Relaxed structures: VNO2F6

Hydrostatic pressure was applied to VNO2F6. The atoms and the lattice relaxed at each pressure.

VNO2F6 (Cmmm), relaxed in LDA (SIESTA) (doubtful: it relaxed to a cell whose proportions differ from the given one's by over 8%):
{"group": "Cmmm", "cell": {"a": 6.116, "b": 6.497, "c": 5.246}, "sites": [["F", "4g", 0.2126, 0.5, 0], ["F", "8n", 0, 0.1915, 0.2429], ["N", "2c", 0, 0.5, 0.5], ["O", "4h", 0.1867, 0.5, 0.5], ["V", "2a", 0, 0, 0]]}

VNO2F6 (Cmmm), at 0.5 GPa, relaxed in HSE06+D3 (VASP):
{"group": "Cmmm", "cell": {"a": 6.721, "b": 6.923, "c": 5.439}, "sites": [["F", "4i", 0, 0.2546, 0], ["F", "8o", 0.1859, 0, 0.233], ["N", "2c", 0, 0.5, 0.5], ["O", "4j", 0, 0.3381, 0.5], ["V", "2a", 0, 0, 0]]}

VNO2F6 (Cmmm), at 0.5 GPa, relaxed in rev-vdW-DF2 (VASP):
{"group": "Cmmm", "cell": {"a": 6.643, "b": 6.755, "c": 5.428}, "sites": [["F", "4g", 0.231, 0.5, 0], ["F", "8n", 0, 0.1873, 0.2369], ["N", "2c", 0, 0.5, 0.5], ["O", "4h", 0.1712, 0.5, 0.5], ["V", "2a", 0, 0, 0]]}

VNO2F6 (Cmmm), at 0.5 GPa, relaxed in r2SCAN+D3(BJ) (VASP):
{"group": "Cmmm", "cell": {"a": 6.528, "b": 6.675, "c": 5.386}, "sites": [["F", "4g", 0.2281, 0.5, 0], ["F", "8n", 0, 0.188, 0.2373], ["N", "2c", 0, 0.5, 0.5], ["O", "4h", 0.1731, 0.5, 0.5], ["V", "2a", 0, 0, 0]]}

VNO2F6 (Cmmm), at 0.5 GPa, relaxed in LDA (SIESTA) (doubtful: it relaxed to a cell whose proportions differ from the given one's by over 8%):
{"group": "Cmmm", "cell": {"a": 6.086, "b": 6.479, "c": 5.237}, "sites": [["F", "4g", 0.2114, 0.5, 0], ["F", "8n", 0, 0.1919, 0.2433], ["N", "2c", 0, 0.5, 0.5], ["O", "4h", 0.1876, 0.5, 0.5], ["V", "2a", 0, 0, 0]]}

VNO2F6 (Cmmm), at 1 GPa, relaxed in HSE06+D3 (VASP):
{"group": "Cmmm", "cell": {"a": 6.707, "b": 6.783, "c": 5.421}, "sites": [["F", "4i", 0, 0.2597, 0], ["F", "8o", 0.186, 0, 0.2338], ["N", "2c", 0, 0.5, 0.5], ["O", "4j", 0, 0.3348, 0.5], ["V", "2a", 0, 0, 0]]}

VNO2F6 (Cmmm), at 1 GPa, relaxed in rev-vdW-DF2 (VASP):
{"group": "Cmmm", "cell": {"a": 6.55, "b": 6.732, "c": 5.412}, "sites": [["F", "4g", 0.2273, 0.5, 0], ["F", "8n", 0, 0.1877, 0.2377], ["N", "2c", 0, 0.5, 0.5], ["O", "4h", 0.1736, 0.5, 0.5], ["V", "2a", 0, 0, 0]]}

VNO2F6 (Cmmm), at 1 GPa, relaxed in r2SCAN+D3(BJ) (VASP):
{"group": "Cmmm", "cell": {"a": 6.458, "b": 6.655, "c": 5.371}, "sites": [["F", "4g", 0.2254, 0.5, 0], ["F", "8n", 0, 0.1885, 0.238], ["N", "2c", 0, 0.5, 0.5], ["O", "4h", 0.1749, 0.5, 0.5], ["V", "2a", 0, 0, 0]]}

VNO2F6 (Cmmm), at 1 GPa, relaxed in LDA (SIESTA):
{"group": "Cmmm", "cell": {"a": 6.058, "b": 6.464, "c": 5.228}, "sites": [["F", "4g", 0.2102, 0.5, 0], ["F", "8n", 0, 0.1923, 0.2437], ["N", "2c", 0, 0.5, 0.5], ["O", "4h", 0.1884, 0.5, 0.5], ["V", "2a", 0, 0, 0]]}

VNO2F6 (Cmmm), at 2 GPa, relaxed in HSE06+D3 (VASP):
{"group": "Cmmm", "cell": {"a": 6.591, "b": 6.673, "c": 5.391}, "sites": [["F", "4g", 0.233, 0.5, 0], ["F", "8n", 0, 0.1866, 0.2352], ["N", "2c", 0, 0.5, 0.5], ["O", "4h", 0.17, 0.5, 0.5], ["V", "2a", 0, 0, 0]]}

VNO2F6 (Cmmm), at 2 GPa, relaxed in rev-vdW-DF2 (VASP):
{"group": "Cmmm", "cell": {"a": 6.414, "b": 6.687, "c": 5.384}, "sites": [["F", "4g", 0.222, 0.5, 0], ["F", "8n", 0, 0.1887, 0.2389], ["N", "2c", 0, 0.5, 0.5], ["O", "4h", 0.1773, 0.5, 0.5], ["V", "2a", 0, 0, 0]]}

VNO2F6 (Cmmm), at 2 GPa, relaxed in r2SCAN+D3(BJ) (VASP):
{"group": "Cmmm", "cell": {"a": 6.349, "b": 6.613, "c": 5.344}, "sites": [["F", "4g", 0.2211, 0.5, 0], ["F", "8n", 0, 0.1894, 0.2391], ["N", "2c", 0, 0.5, 0.5], ["O", "4h", 0.1779, 0.5, 0.5], ["V", "2a", 0, 0, 0]]}

VNO2F6 (Cmmm), at 2 GPa, relaxed in LDA (SIESTA):
{"group": "Cmmm", "cell": {"a": 6.015, "b": 6.434, "c": 5.207}, "sites": [["F", "4g", 0.2085, 0.5, 0], ["F", "8n", 0, 0.193, 0.2445], ["N", "2c", 0, 0.5, 0.5], ["O", "4h", 0.1897, 0.5, 0.5], ["V", "2a", 0, 0, 0]]}
